Relaxed structures from a DFT study of the reaction Hf(NEtMe)4 → Hf(NEtMe)3* + NEtMe* (dissociative adsorption) on bare monoclinic ZrO2(-111)

They can include metastable forms and reference structures, such as a clean host or a free molecule. Learned potentials proposed many of the starting structures, and made any amorphous part.

A slab (72 O and 36 Zr atoms), relaxed in r2SCAN+rVV10 with the first 36 atoms held:
108
Lattice="11.9703 0 0 -4.9808 11.1149 0 0 0 27.5" pbc="T T F"
O 8.003 3.232 6
O 2.352 6.937 6
O -3.298 10.642 6
O 10.682 0.442 6.446
O 5.031 4.147 6.446
O -0.619 7.852 6.446
O 4.436 0.532 6.537
O -1.214 4.237 6.537
O 5.106 7.942 6.537
O 8.232 0.659 6.926
Zr 9.528 2.347 6.899
O 2.582 4.364 6.926
Zr 3.877 6.052 6.899
O -3.069 8.069 6.926
Zr -1.773 9.757 6.899
O 1.8 2.027 7.142
O 8.12 5.732 7.142
O 2.47 9.437 7.142
Zr 3.832 2.599 7.155
Zr -1.819 6.304 7.155
Zr 4.501 10.009 7.155
Zr 6.307 0.128 7.431
Zr 0.589 0.353 7.428
Zr 0.657 3.833 7.431
Zr 6.909 4.058 7.428
Zr 6.976 7.538 7.431
Zr 1.258 7.763 7.428
O 5.876 2.143 7.948
O 0.226 5.848 7.948
O 6.546 9.553 7.948
O -0.562 2.257 8.149
O 5.758 5.962 8.149
O 0.108 9.667 8.149
O 8.593 3.098 8.498
O 2.943 6.803 8.498
O -2.708 10.508 8.498
O 3.775 2.954 9.139
O -1.875 6.659 9.139
O 4.444 10.364 9.139
O 6.693 0.215 9.511
O 1.042 3.92 9.511
O 7.362 7.625 9.511
O 0.241 0.302 9.738
O 6.561 4.007 9.738
O 0.91 7.712 9.738
Zr 5.541 2.068 10.05
Zr -0.109 5.773 10.05
Zr 6.211 9.478 10.05
O 4.251 0.472 10.206
O -1.399 4.177 10.206
O 4.92 7.882 10.206
Zr -0.278 2.29 10.29
Zr 6.042 5.994 10.29
Zr 0.392 9.699 10.29
Zr 8.617 3.607 10.518
Zr 2.967 7.313 10.518
Zr -2.683 11.017 10.518
O 9.739 1.721 10.603
O 4.088 5.426 10.602
O -1.562 9.131 10.603
Zr 8.449 0.125 10.758
Zr 2.798 3.83 10.758
Zr -2.852 7.535 10.758
O 1.779 1.891 11.07
O 8.099 5.596 11.07
O 2.448 9.301 11.07
O 7.297 1.978 11.297
O 1.646 5.683 11.297
O -4.004 9.387 11.298
O 4.565 2.944 11.669
O -1.085 6.649 11.67
O 5.235 10.354 11.67
O -0.257 2.793 12.312
O 6.063 6.498 12.312
O 0.413 10.203 12.312
O 8.901 3.641 12.659
O 3.25 7.346 12.658
O -2.4 11.051 12.659
O 8.113 0.05 12.859
O 2.463 3.755 12.859
O -3.188 7.46 12.859
Zr 1.431 1.84 13.381
Zr 7.684 2.065 13.378
Zr 7.751 5.545 13.381
Zr 2.034 5.77 13.378
Zr 2.101 9.25 13.381
Zr -3.617 9.474 13.378
O 0.221 0.164 13.67
Zr 4.509 3.297 13.653
O 6.541 3.87 13.67
Zr -1.142 7.002 13.653
O 0.891 7.574 13.671
Zr 5.178 10.707 13.653
O 5.758 1.533 13.879
Zr -1.188 3.55 13.91
O 0.107 5.238 13.88
Zr 5.131 7.255 13.91
O 6.427 8.943 13.881
Zr -0.519 10.96 13.91
O 9.553 1.661 14.273
O 3.902 5.366 14.274
O -1.748 9.07 14.274
O 3.309 1.75 14.362
O -2.342 5.455 14.362
O 3.978 9.159 14.362
O 0.337 2.665 14.808
O 6.657 6.371 14.808
O 1.006 10.076 14.808

A slab (12 C, 32 H, 1 Hf, 4 N, 72 O and 36 Zr atoms), relaxed in r2SCAN+rVV10 with the first 36 atoms held:
157
Lattice="11.9703 0 0 -4.9808 11.1149 0 0 0 27.5" pbc="T T F"
O 8.003 3.232 6
O 2.352 6.937 6
O -3.298 10.642 6
O 10.682 0.442 6.446
O 5.031 4.147 6.446
O -0.619 7.852 6.446
O 4.436 0.532 6.537
O -1.214 4.237 6.537
O 5.106 7.942 6.537
O 8.232 0.659 6.926
Zr 9.528 2.347 6.899
O 2.582 4.364 6.926
Zr 3.877 6.052 6.899
O -3.069 8.069 6.926
Zr -1.773 9.757 6.899
O 1.8 2.027 7.142
O 8.12 5.732 7.142
O 2.47 9.437 7.142
Zr 3.832 2.599 7.155
Zr -1.819 6.304 7.155
Zr 4.501 10.009 7.155
Zr 6.307 0.128 7.431
Zr 0.589 0.353 7.428
Zr 0.657 3.833 7.431
Zr 6.909 4.058 7.428
Zr 6.976 7.538 7.431
Zr 1.258 7.763 7.428
O 5.876 2.143 7.948
O 0.226 5.848 7.948
O 6.546 9.553 7.948
O -0.562 2.257 8.149
O 5.758 5.962 8.149
O 0.108 9.667 8.149
O 8.593 3.098 8.498
O 2.943 6.803 8.498
O -2.708 10.508 8.498
O 3.779 2.952 9.13
O -1.886 6.674 9.138
O 4.447 10.358 9.141
O 6.69 0.213 9.512
O 1.039 3.907 9.511
O 7.373 7.629 9.518
O 0.245 0.287 9.743
O 6.571 4.015 9.734
O 0.91 7.73 9.735
Zr 5.546 2.068 10.041
Zr -0.129 5.791 10.067
Zr 6.221 9.468 10.057
O 4.246 0.477 10.226
O -1.4 4.167 10.192
O 4.923 7.885 10.191
Zr -0.277 2.281 10.272
Zr 6.051 6.005 10.285
Zr 0.391 9.713 10.329
Zr 8.623 3.609 10.509
Zr 2.964 7.321 10.5
Zr -2.683 10.996 10.52
O 9.734 1.711 10.581
O 4.101 5.437 10.604
O -1.562 9.143 10.624
Zr 8.452 0.124 10.748
Zr 2.798 3.85 10.725
Zr -2.825 7.523 10.802
O 1.793 1.874 11.07
O 8.098 5.599 11.099
O 2.45 9.304 11.075
O 1.668 5.707 11.248
O 7.295 1.972 11.291
O -4.003 9.379 11.35
O 4.583 2.974 11.64
O -1.124 6.62 11.655
O 5.224 10.339 11.675
O -0.281 2.736 12.285
O 6.086 6.548 12.305
O 0.443 10.245 12.353
O 8.91 3.61 12.631
O 3.262 7.373 12.657
O -2.385 11.025 12.72
O 2.443 3.804 12.799
O 8.1 0.041 12.862
O -3.141 7.479 12.945
Zr 1.401 1.848 13.322
Zr 2.02 5.777 13.332
Zr 2.078 9.226 13.323
Zr 7.688 2.055 13.362
Zr 7.763 5.547 13.375
O 0.854 7.572 13.39
Zr -3.622 9.465 13.444
O 0.209 0.164 13.635
Zr 4.526 3.387 13.595
O 6.564 3.874 13.639
O 0.086 5.17 13.67
Zr 5.162 10.708 13.651
Zr -1.102 6.941 13.771
Zr 4.384 0.005 13.948
O 5.785 1.53 13.933
Zr -1.215 3.535 13.872
Zr 5.135 7.264 13.9
O 6.425 8.959 13.931
O 3.306 1.879 14.195
O 3.952 5.377 14.204
O 9.54 1.643 14.279
O -2.36 5.366 14.358
O 3.947 9.167 14.368
O -1.721 9.085 14.469
O 0.33 2.668 14.78
O 6.656 6.365 14.806
O 0.875 9.845 14.9
H 1.838 7.124 15.463
H 1.408 4.47 15.562
H -3.114 11.054 15.812
H -3.386 7.944 15.935
N -0.202 6.903 15.959
N 3.932 0.172 16.227
C 1.229 6.606 16.226
H 2.326 1.563 16.324
H 4.621 2.159 16.377
C 1.673 5.146 16.381
Hf -0.486 9.146 16.442
C 2.53 0.5 16.485
H 2.755 5.133 16.521
H 5.842 0.911 16.636
H -0.878 4.973 16.571
H 2.414 10.163 16.639
C -1.006 6.032 16.835
H -2.062 6.262 16.751
C 4.804 1.176 16.853
C -3.502 8.332 16.95
H 7.724 9.15 16.918
H 1.537 7.108 17.149
H 1.22 4.7 17.268
H 2.215 0.232 17.495
H 8.004 7.513 17.513
N -2.24 8.77 17.506
H 3.038 8.861 17.64
C 2.359 9.734 17.641
H -0.717 6.142 17.89
N 0.993 9.272 17.868
C 4.617 1.347 18.356
H 3.905 11.036 18.39
H 3.606 1.677 18.601
H 7.249 0.527 18.678
H 5.31 2.104 18.729
C 2.886 10.744 18.656
H 4.819 0.411 18.879
C -2.416 9.205 18.886
H -3.238 9.94 18.948
C 0.875 8.589 19.145
H -0.048 8.01 19.195
H -1.516 9.737 19.211
H 1.71 7.885 19.296
H 8.299 7.602 19.668
H 2.919 10.331 19.666
H -1.944 7.312 19.854
C -2.716 8.083 19.881
H 0.876 9.275 20.004
H -2.767 8.482 20.896

A slab (12 C, 32 H, 1 Hf, 4 N, 72 O and 36 Zr atoms), relaxed in r2SCAN+rVV10 with the first 36 atoms held:
157
Lattice="11.9703 0 0 -4.9808 11.1149 0 0 0 27.5" pbc="T T F"
O 8.003 3.232 6
O 2.352 6.937 6
O -3.298 10.642 6
O 10.682 0.442 6.446
O 5.031 4.147 6.446
O -0.619 7.852 6.446
O 4.436 0.532 6.537
O -1.214 4.237 6.537
O 5.106 7.942 6.537
O 8.232 0.659 6.926
Zr 9.528 2.347 6.899
O 2.582 4.364 6.926
Zr 3.877 6.052 6.899
O -3.069 8.069 6.926
Zr -1.773 9.757 6.899
O 1.8 2.027 7.142
O 8.12 5.732 7.142
O 2.47 9.437 7.142
Zr 3.832 2.599 7.155
Zr -1.819 6.304 7.155
Zr 4.501 10.009 7.155
Zr 6.307 0.128 7.431
Zr 0.589 0.353 7.428
Zr 0.657 3.833 7.431
Zr 6.909 4.058 7.428
Zr 6.976 7.538 7.431
Zr 1.258 7.763 7.428
O 5.876 2.143 7.948
O 0.226 5.848 7.948
O 6.546 9.553 7.948
O -0.562 2.257 8.149
O 5.758 5.962 8.149
O 0.108 9.667 8.149
O 8.593 3.098 8.498
O 2.943 6.803 8.498
O -2.708 10.508 8.498
O 3.779 2.947 9.131
O -1.889 6.671 9.136
O 4.447 10.355 9.142
O 6.69 0.212 9.513
O 1.037 3.904 9.509
O 7.372 7.63 9.517
O 0.245 0.288 9.742
O 6.571 4.013 9.734
O 0.91 7.732 9.733
Zr 5.547 2.067 10.043
Zr -0.128 5.791 10.064
Zr 6.221 9.469 10.058
O 4.247 0.477 10.232
O -1.398 4.167 10.205
O 4.926 7.883 10.198
Zr -0.276 2.28 10.276
Zr 6.051 6.003 10.286
Zr 0.39 9.712 10.33
Zr 8.623 3.606 10.511
Zr 2.965 7.318 10.496
Zr -2.685 10.998 10.52
O 9.731 1.711 10.575
O 4.102 5.434 10.599
O -1.564 9.145 10.62
Zr 8.453 0.125 10.749
Zr 2.798 3.846 10.725
Zr -2.829 7.528 10.797
O 1.79 1.874 11.074
O 8.097 5.599 11.099
O 2.453 9.3 11.074
O 1.669 5.704 11.234
O 7.295 1.969 11.293
O -4.004 9.382 11.351
O 4.585 2.974 11.643
O -1.124 6.636 11.646
O 5.23 10.346 11.677
O -0.293 2.71 12.297
O 6.077 6.527 12.31
O 0.443 10.23 12.359
O 8.904 3.609 12.636
O 3.269 7.365 12.654
O -2.387 11.022 12.719
O 2.445 3.799 12.797
O 8.102 0.035 12.863
O -3.146 7.477 12.94
Zr 1.398 1.851 13.337
Zr 2.023 5.777 13.325
Zr 2.089 9.216 13.315
Zr 7.686 2.048 13.367
Zr 7.76 5.537 13.372
O 0.862 7.567 13.392
Zr -3.617 9.464 13.447
Zr 4.522 3.374 13.602
O 0.066 5.175 13.63
O 0.215 0.162 13.671
O 6.559 3.865 13.651
Zr 5.166 10.704 13.655
Zr -1.108 6.948 13.75
O 5.784 1.513 13.93
Zr -1.213 3.54 13.879
Zr 5.137 7.256 13.906
O 6.423 8.95 13.916
Zr -0.604 11.095 13.955
O 3.306 1.863 14.203
O 3.931 5.366 14.231
O 9.539 1.639 14.284
O -2.365 5.373 14.354
O -1.702 9.084 14.447
O 3.95 9.161 14.372
O 0.349 2.705 14.789
O 6.656 6.358 14.808
O 0.896 9.817 14.909
H 1.343 5.498 15.471
H 1.876 7.228 15.609
H -3.25 7.743 15.876
H -3.09 10.956 15.866
C 1.235 6.45 16.045
N -0.166 6.884 15.972
N 3.956 0.14 16.237
H 2.317 1.494 16.316
H 4.571 2.153 16.352
C 2.549 0.442 16.507
H -0.726 4.913 16.545
Hf -0.399 9.118 16.468
H 5.847 0.961 16.575
H -2.018 6.114 16.667
H 7.811 9.017 16.714
H 2.33 10.371 16.672
C 4.809 1.183 16.826
C -0.955 5.959 16.809
C -3.418 8.205 16.851
H 2.882 5.956 17.323
C 1.802 6.094 17.415
N -2.192 8.688 17.445
H 2.258 0.203 17.532
H 8.052 7.434 17.45
C 2.256 10.083 17.72
H 1.38 5.167 17.799
H -0.737 6.081 17.875
N 1.022 9.343 17.95
H 3.145 9.485 17.955
H 1.612 6.898 18.119
C 4.672 1.359 18.333
H 2.307 10.995 18.337
H 3.667 1.675 18.616
H 5.368 2.128 18.677
C -2.442 9.145 18.807
H -3.335 9.793 18.827
H 4.904 0.43 18.853
H -1.611 9.778 19.136
H 0.085 8.221 19.436
C 0.846 9.003 19.365
H 8.437 7.43 19.591
H 2.609 7.72 19.636
H -1.793 7.347 19.846
C -2.649 8.024 19.825
H 0.445 9.869 19.92
C 2.093 8.547 20.124
H 2.808 9.36 20.248
H -2.784 8.438 20.827
H 1.795 8.216 21.121

A slab (12 C, 32 H, 1 Hf, 4 N, 72 O and 36 Zr atoms), relaxed in r2SCAN+rVV10 with the first 36 atoms held:
157
Lattice="11.9703 0 0 -4.9808 11.1149 0 0 0 27.5" pbc="T T F"
O 8.003 3.232 6
O 2.352 6.937 6
O -3.298 10.642 6
O 10.682 0.442 6.446
O 5.031 4.147 6.446
O -0.619 7.852 6.446
O 4.436 0.532 6.537
O -1.214 4.237 6.537
O 5.106 7.942 6.537
O 8.232 0.659 6.926
Zr 9.528 2.347 6.899
O 2.582 4.364 6.926
Zr 3.877 6.052 6.899
O -3.069 8.069 6.926
Zr -1.773 9.757 6.899
O 1.8 2.027 7.142
O 8.12 5.732 7.142
O 2.47 9.437 7.142
Zr 3.832 2.599 7.155
Zr -1.819 6.304 7.155
Zr 4.501 10.009 7.155
Zr 6.307 0.128 7.431
Zr 0.589 0.353 7.428
Zr 0.657 3.833 7.431
Zr 6.909 4.058 7.428
Zr 6.976 7.538 7.431
Zr 1.258 7.763 7.428
O 5.876 2.143 7.948
O 0.226 5.848 7.948
O 6.546 9.553 7.948
O -0.562 2.257 8.149
O 5.758 5.962 8.149
O 0.108 9.667 8.149
O 8.593 3.098 8.498
O 2.943 6.803 8.498
O -2.708 10.508 8.498
O 3.78 2.947 9.13
O -1.888 6.673 9.135
O 4.446 10.355 9.142
O 6.691 0.212 9.514
O 1.037 3.903 9.508
O 7.371 7.63 9.518
O 0.246 0.288 9.742
O 6.571 4.013 9.735
O 0.909 7.732 9.733
Zr 5.548 2.067 10.043
Zr -0.128 5.79 10.062
Zr 6.222 9.469 10.057
O 4.248 0.476 10.23
O -1.397 4.165 10.204
O 4.926 7.885 10.202
Zr -0.276 2.28 10.275
Zr 6.051 6.003 10.286
Zr 0.391 9.713 10.331
Zr 8.623 3.606 10.511
Zr 2.964 7.319 10.497
Zr -2.684 10.999 10.52
O 9.731 1.712 10.574
O 4.101 5.436 10.6
O -1.561 9.144 10.627
Zr 8.453 0.125 10.75
Zr 2.799 3.846 10.723
Zr -2.829 7.526 10.797
O 1.789 1.876 11.073
O 8.098 5.599 11.099
O 2.452 9.301 11.075
O 1.67 5.703 11.229
O 7.297 1.97 11.293
O -4.003 9.381 11.35
O 4.586 2.976 11.641
O -1.134 6.622 11.644
O 5.235 10.352 11.677
O -0.295 2.703 12.3
O 6.077 6.519 12.311
O 0.449 10.245 12.361
O 8.905 3.614 12.637
O 3.269 7.367 12.659
O -2.393 11.029 12.714
O 2.442 3.8 12.794
O 8.105 0.035 12.864
O -3.141 7.475 12.946
Zr 1.398 1.851 13.338
Zr 2.022 5.777 13.319
O 0.846 7.574 13.334
Zr 2.082 9.22 13.321
Zr 7.687 2.049 13.367
Zr 7.763 5.536 13.375
Zr -3.619 9.466 13.446
Zr 4.524 3.373 13.6
O 0.067 5.177 13.631
O 0.221 0.159 13.703
O 6.562 3.864 13.655
Zr -1.102 6.946 13.744
Zr 5.165 10.701 13.657
O 5.786 1.51 13.919
Zr -1.214 3.537 13.884
Zr 5.134 7.253 13.904
O 6.416 8.944 13.897
Zr -0.605 11.094 13.953
O 3.308 1.863 14.201
O 3.931 5.362 14.226
O 9.542 1.643 14.285
O -2.359 5.37 14.369
O -1.71 9.112 14.441
O 3.948 9.163 14.378
O 0.353 2.71 14.792
O 6.651 6.353 14.808
O 0.888 9.793 14.924
H 1.893 7.244 15.432
H 1.365 5.501 15.476
H -3.091 7.499 15.777
C 1.294 6.498 15.975
N -0.114 6.914 15.952
H -3.063 11.094 16.01
N 4.014 0.182 16.249
H 4.79 2.144 16.312
H 2.457 1.63 16.351
H 7.74 8.704 16.372
Hf -0.464 9.132 16.475
C 2.642 0.575 16.578
H 5.965 0.858 16.56
H -0.561 4.946 16.622
H -1.91 6.081 16.725
C -3.411 8.026 16.675
C 4.948 1.169 16.809
C -0.838 5.989 16.848
H 2.3 10.149 16.879
H 3.034 6.013 17.109
C 1.993 6.275 17.31
H 8.093 7.258 17.31
N -2.316 8.705 17.329
H 2.415 0.408 17.632
H 1.548 5.455 17.872
H -0.599 6.168 17.903
H 1.958 7.181 17.906
C 2.137 9.87 17.921
N 0.824 9.26 18.081
H 2.952 9.188 18.2
H -4.302 10.506 18.159
C 4.832 1.395 18.312
H 2.244 10.772 18.544
H 3.887 1.869 18.58
H 5.636 2.053 18.646
H 7.103 8.928 18.705
C -2.692 9.113 18.684
H 4.913 0.452 18.851
C -4.101 9.689 18.852
H -1.969 9.854 19.04
H -2.612 8.253 19.373
H -0.401 8.384 19.518
C 0.513 8.978 19.483
H 1.803 7.263 19.927
H -4.211 10.073 19.868
H 0.289 9.923 20.01
C 1.578 8.258 20.31
H 2.509 8.822 20.367
H 1.205 8.143 21.329

A slab (12 C, 32 H, 1 Hf, 4 N, 72 O and 36 Zr atoms), relaxed in r2SCAN+rVV10 with the first 36 atoms held:
157
Lattice="11.9703 0 0 -4.9808 11.1149 0 0 0 27.5" pbc="T T F"
O 8.003 3.232 6
O 2.352 6.937 6
O -3.298 10.642 6
O 10.682 0.442 6.446
O 5.032 4.147 6.446
O -0.619 7.852 6.446
O 4.436 0.532 6.537
O -1.214 4.237 6.537
O 5.106 7.942 6.537
O 8.232 0.659 6.926
Zr 9.528 2.347 6.899
O 2.582 4.364 6.926
Zr 3.877 6.052 6.899
O -3.069 8.069 6.926
Zr -1.773 9.757 6.899
O 1.8 2.027 7.142
O 8.12 5.732 7.142
O 2.47 9.437 7.142
Zr 3.832 2.599 7.155
Zr -1.819 6.304 7.155
Zr 4.501 10.009 7.155
Zr 6.307 0.128 7.431
Zr 0.589 0.353 7.428
Zr 0.657 3.833 7.431
Zr 6.909 4.058 7.428
Zr 6.976 7.538 7.431
Zr 1.258 7.762 7.428
O 5.876 2.143 7.948
O 0.226 5.848 7.948
O 6.546 9.553 7.948
O -0.562 2.257 8.149
O 5.758 5.962 8.149
O 0.108 9.667 8.149
O 8.593 3.098 8.498
O 2.943 6.803 8.498
O -2.708 10.508 8.498
O 3.771 2.942 9.133
O -1.889 6.659 9.143
O 4.448 10.351 9.139
O 6.688 0.208 9.513
O 1.038 3.914 9.514
O 7.372 7.625 9.519
O 0.244 0.287 9.742
O 6.566 4.015 9.734
O 0.914 7.725 9.737
Zr 5.541 2.069 10.044
Zr -0.13 5.789 10.071
Zr 6.225 9.467 10.052
O -1.401 4.17 10.211
O 4.923 7.884 10.206
O 4.256 0.472 10.257
Zr -0.277 2.281 10.274
Zr 6.046 6.003 10.284
Zr 0.392 9.705 10.33
Zr 8.619 3.601 10.51
Zr 2.963 7.315 10.5
Zr -2.682 10.996 10.52
O 9.734 1.71 10.574
O 4.087 5.437 10.593
O -1.572 9.137 10.589
Zr 8.452 0.121 10.744
Zr 2.794 3.845 10.738
Zr -2.816 7.52 10.802
O 1.786 1.876 11.067
O 8.091 5.595 11.103
O 2.461 9.3 11.074
O 7.29 1.966 11.284
O 1.648 5.708 11.283
O -3.998 9.373 11.343
O 4.575 2.979 11.642
O -1.083 6.659 11.673
O 5.243 10.351 11.666
O -0.284 2.735 12.296
O 6.05 6.513 12.311
O 0.406 10.105 12.369
O 8.893 3.587 12.623
O 3.206 7.364 12.664
O -2.384 11.03 12.703
O 8.105 0.04 12.849
O 2.435 3.779 12.813
O -3.158 7.458 12.94
Zr 1.413 1.843 13.333
Zr 2.097 9.212 13.34
Zr 7.683 2.04 13.359
Zr 7.736 5.517 13.358
Zr 2.014 5.773 13.363
Zr -3.6 9.463 13.422
Zr 4.505 3.351 13.611
Zr 5.188 10.71 13.638
O 0.23 0.155 13.662
O 6.55 3.856 13.665
O 0.081 5.192 13.768
Zr -1.166 6.947 13.811
O 0.903 7.554 13.85
O 5.762 1.519 13.869
Zr -1.21 3.515 13.886
Zr 5.135 7.257 13.915
O 6.45 8.944 13.928
Zr -0.586 11.077 13.981
O 3.295 1.837 14.246
O 3.916 5.347 14.218
O 9.547 1.638 14.282
O 9.578 5.327 14.319
O 3.989 9.169 14.319
O -1.67 9.066 14.387
O 0.346 2.67 14.791
O 6.648 6.357 14.809
O 1.023 10.041 14.876
H 5.144 2.724 16.042
H 3.503 7.38 15.981
H 2.181 1.038 16.061
H 1.994 6.46 16.149
N -1.022 7.002 16.15
H 0.351 5.406 16.154
H -3.011 10.401 16.201
N -0.988 11.024 16.244
H 8.894 6.437 16.281
H -2.79 8.171 16.368
Hf -0.008 8.94 16.42
C 2.575 0.136 16.539
H 3.295 9.92 16.481
H -1.287 4.971 16.566
C 2.638 7.191 16.648
C -0.513 5.739 16.729
C -2.394 7.199 16.671
H 5.873 0.599 16.836
C 4.618 2.331 16.919
H 3.566 2.612 16.864
N 1.919 8.392 16.945
C 4.824 0.82 17.061
C 2.791 9.491 17.36
H 3.052 6.682 17.531
H 2.396 0.246 17.612
H 5.06 2.834 17.782
H -2.413 7.162 17.761
H 2.159 10.283 17.773
H 4.592 8.44 17.999
H 4.665 0.559 18.116
C -0.15 5.758 18.207
H -2.52 9.388 18.249
H 0.687 6.428 18.398
C 3.856 9.14 18.398
H 0.134 4.748 18.512
N -0.438 9.067 18.469
H 4.392 10.047 18.686
H -0.98 6.077 18.837
C -1.744 9.402 19.01
H 1.366 8.343 19.198
H 3.425 8.702 19.3
H -1.784 10.39 19.493
C 0.465 8.811 19.585
H -2.038 8.669 19.778
H 1.357 10.787 19.787
H -0.006 8.081 20.267
C 0.85 10.043 20.406
H -0.019 10.521 20.862
H 1.528 9.76 21.215

A slab (12 C, 32 H, 1 Hf, 4 N, 72 O and 36 Zr atoms), relaxed in r2SCAN+rVV10 with the first 36 atoms held:
157
Lattice="11.9703 0 0 -4.9808 11.1149 0 0 0 27.5" pbc="T T F"
O 8.003 3.232 6
O 2.352 6.937 6
O -3.298 10.642 6
O 10.682 0.442 6.446
O 5.031 4.147 6.446
O -0.619 7.852 6.446
O 4.436 0.532 6.537
O -1.214 4.237 6.537
O 5.106 7.942 6.537
O 8.232 0.659 6.926
Zr 9.528 2.347 6.899
O 2.582 4.364 6.926
Zr 3.877 6.052 6.899
O -3.069 8.069 6.926
Zr -1.773 9.757 6.899
O 1.8 2.027 7.142
O 8.12 5.732 7.142
O 2.47 9.437 7.142
Zr 3.832 2.599 7.155
Zr -1.819 6.304 7.155
Zr 4.501 10.009 7.155
Zr 6.307 0.128 7.431
Zr 0.589 0.353 7.428
Zr 0.657 3.833 7.431
Zr 6.909 4.058 7.428
Zr 6.976 7.538 7.431
Zr 1.258 7.763 7.428
O 5.876 2.143 7.948
O 0.226 5.848 7.948
O 6.546 9.553 7.948
O -0.562 2.257 8.149
O 5.758 5.962 8.149
O 0.108 9.667 8.149
O 8.593 3.098 8.498
O 2.943 6.803 8.498
O -2.708 10.508 8.498
O 3.77 2.932 9.141
O -1.888 6.66 9.142
O 4.44 10.357 9.138
O 6.69 0.205 9.518
O 1.042 3.906 9.513
O 7.367 7.623 9.525
O 0.257 0.296 9.742
O 6.564 4.005 9.742
O 0.92 7.726 9.739
Zr 5.554 2.058 10.045
Zr -0.124 5.784 10.069
Zr 6.185 9.489 10.096
O -1.398 4.182 10.221
O 4.913 7.864 10.214
O 4.257 0.476 10.271
Zr -0.273 2.278 10.279
Zr 6.048 6.005 10.275
Zr 0.399 9.715 10.319
Zr 8.618 3.604 10.5
Zr 2.961 7.286 10.484
Zr -2.681 10.997 10.512
O 9.738 1.734 10.566
O 4.077 5.421 10.576
O -1.573 9.144 10.569
Zr 2.792 3.834 10.749
Zr 8.529 0.103 10.803
Zr -2.821 7.528 10.784
O 1.79 1.875 11.097
O 8.088 5.608 11.09
O 2.475 9.294 11.076
O 7.298 1.943 11.299
O 1.632 5.683 11.294
O -3.986 9.378 11.344
O 4.571 2.97 11.667
O -1.07 6.696 11.666
O 5.232 10.339 11.667
O -0.298 2.71 12.301
O 6.02 6.458 12.314
O 0.405 10.084 12.367
O 8.85 3.623 12.601
O 3.132 7.316 12.637
O -2.352 11.018 12.714
O 2.44 3.79 12.85
O 8.137 0.021 12.948
O -3.168 7.443 12.942
Zr 2.196 9.2 13.249
Zr 7.705 5.51 13.349
Zr 1.386 1.835 13.354
Zr 7.666 2.06 13.351
Zr 1.989 5.765 13.405
Zr -3.64 9.463 13.394
O 0.256 0.138 13.635
Zr 4.48 3.355 13.63
O 6.522 3.855 13.709
O 0.034 5.199 13.658
Zr -1.215 6.865 13.778
Zr 4.398 0.005 13.917
O 5.73 1.53 13.856
Zr -1.256 3.492 13.874
Zr 5.121 7.234 13.919
O 6.443 8.916 13.886
Zr 5.184 10.719 14.013
O 0.921 7.597 14.118
O 3.273 1.829 14.304
O 9.487 1.77 14.289
O 9.549 5.302 14.34
O 3.888 5.374 14.273
O 3.947 9 14.334
O -1.588 9.018 14.383
O 0.32 2.693 14.795
O 6.65 6.363 14.814
O 1.196 10.088 14.815
H 1.258 4.883 15.668
Hf 0.079 8.847 15.88
H 7.176 9.649 16.028
N -0.971 6.91 16.125
N 5.486 10.867 16.068
H 5.148 2.538 16.155
H -2.89 7.838 16.156
H -2.822 10.158 16.181
N -0.842 10.847 16.222
H 2.285 0.774 16.488
H 8.966 1.149 16.554
H -0.94 4.849 16.575
C 1.115 5.484 16.57
H 9.069 6.137 16.587
H 1.713 6.398 16.553
C -2.325 7.064 16.682
C -2.225 10.918 16.683
H 6.041 0.394 16.796
C -0.364 5.761 16.816
H 2.847 9.555 16.839
C 6.489 10.082 16.761
C 9.867 0.709 16.977
H 5.365 8.242 16.969
C 5.002 0.576 17.08
C 4.744 2.082 17.063
H 3.686 2.334 17.14
H 10.566 1.531 17.208
H 1.505 4.861 17.378
H 7.093 10.742 17.405
C 5.942 8.927 17.595
H -2.302 7.334 17.749
N 1.073 8.757 17.658
C 2.436 9.239 17.802
H -2.3 10.719 17.763
H 9.585 0.241 17.93
H 5.266 2.544 17.904
H -0.506 5.906 17.897
H 4.892 0.222 18.115
H 6.758 8.359 18.05
H 3.103 8.463 18.193
H 5.289 9.283 18.393
H 2.487 10.097 18.492
H -0.593 8.159 18.751
C 0.443 8.472 18.935
H 1.282 6.487 19.215
H 0.381 9.399 19.531
C 1.137 7.408 19.783
H 2.114 7.749 20.128
H 0.536 7.179 20.665
